Computed properties of Sc2MnCo2Sn (P-3m1)

This crystal was built from Sc2Ru3Sn (P-3m1; itself a constructed crystal) by replacing 33.3% of the Ru by Mn in an ordered pattern, then replacing Ru by Co.

Method
The geometry is from r2SCAN (our DFT code, 500 eV cutoff) under symmetry constraints. Single-point runs followed with PBEsol+SOC (VASP). Values from PBEsol (our DFT code) follow a separate relaxation.

Computing times, on virtual CPUs of a shared AMD EPYC server
Method | k-points | One run
r2SCAN (our DFT code) | 9×9×7 | 66 s on 1 CPU
PBEsol (our DFT code) | 9×9×7 | 47 s on 1 CPU
PBEsol+SOC (VASP) | 9×9×7 | not given
v2-sregTM (VASP) | 9×9×7 | not given
r2SCAN+rVV10 (our DFT code) | 9×9×7 | 41 s on 1 CPU
PBEsol+DMFT (w2dynamics) | 12×12×8 | not given
One run is the wall time to compute the 6-atom cell from scratch, at fixed geometry with those k-points, plus any analysis of its bands, orbitals and charges, which differs between methods. DMFT's k-points and times are for primitive cells, which can have fewer atoms, and one run covers its bands and all the iterations of its loop.

r2SCAN tends to overstate a metal's moments. The formation energy's elemental references include antiferromagnetic fcc Mn. The density of states is a broadened average over interpolated bands, and can be 20% or more from the value at the Fermi level itself. Bulk Sc2MnCo2Sn was computed with parallel spins. At its relaxed geometry under PBEsol, the lower of two antiparallel starts ends about 15 meV per magnetic atom higher, and no other order was tried. That test may not hold for r2SCAN, which finds much larger moments.

Structure
{"space_group": "P-3m1 (No. 164)", "abc_angstrom": [4.487, 4.487, 5.532], "angles": [90, 90, 120], "sites": [["Sc", "2d", 0.3333, 0.6667, 0.1952], ["Mn", "1a", 0, 0, 0], ["Co", "2d", 0.6667, 0.3333, 0.3039], ["Sn", "1b", 0, 0, 0.5]]}

Properties
Formation energy (eV/atom): r2SCAN gives −0.292, PBEsol gives −0.260
Spin moment per atom (μB): r2SCAN gives 0.82, PBEsol gives 0.63, PBEsol+SOC gives 0.70
Volume per atom (Å³): r2SCAN gives 16.08, PBEsol gives 15.10
Bulk modulus (GPa): PBEsol gives 107
Density of states at E_F (states/eV per atom): r2SCAN gives 0.29, PBEsol gives 0.90, PBEsol+SOC gives 0.71

It has no band gap in r2SCAN. Dynamical mean-field theory (PBEsol+DMFT in w2dynamics; U = 7.3 eV and J = 0.88 eV on Co d; U = 6 eV and J = 0.76 eV on Mn d) describes the paramagnet at 600 K. Such results depend on U and J. The paramagnet is a bad metal, in which d electrons of Mn scatter too strongly to form quasiparticles, so it has no mass enhancement. It has unscreened d moments of up to 3.0 μB.

Stability
At 0 K, r2SCAN finds no imaginary vibration at the zone centre.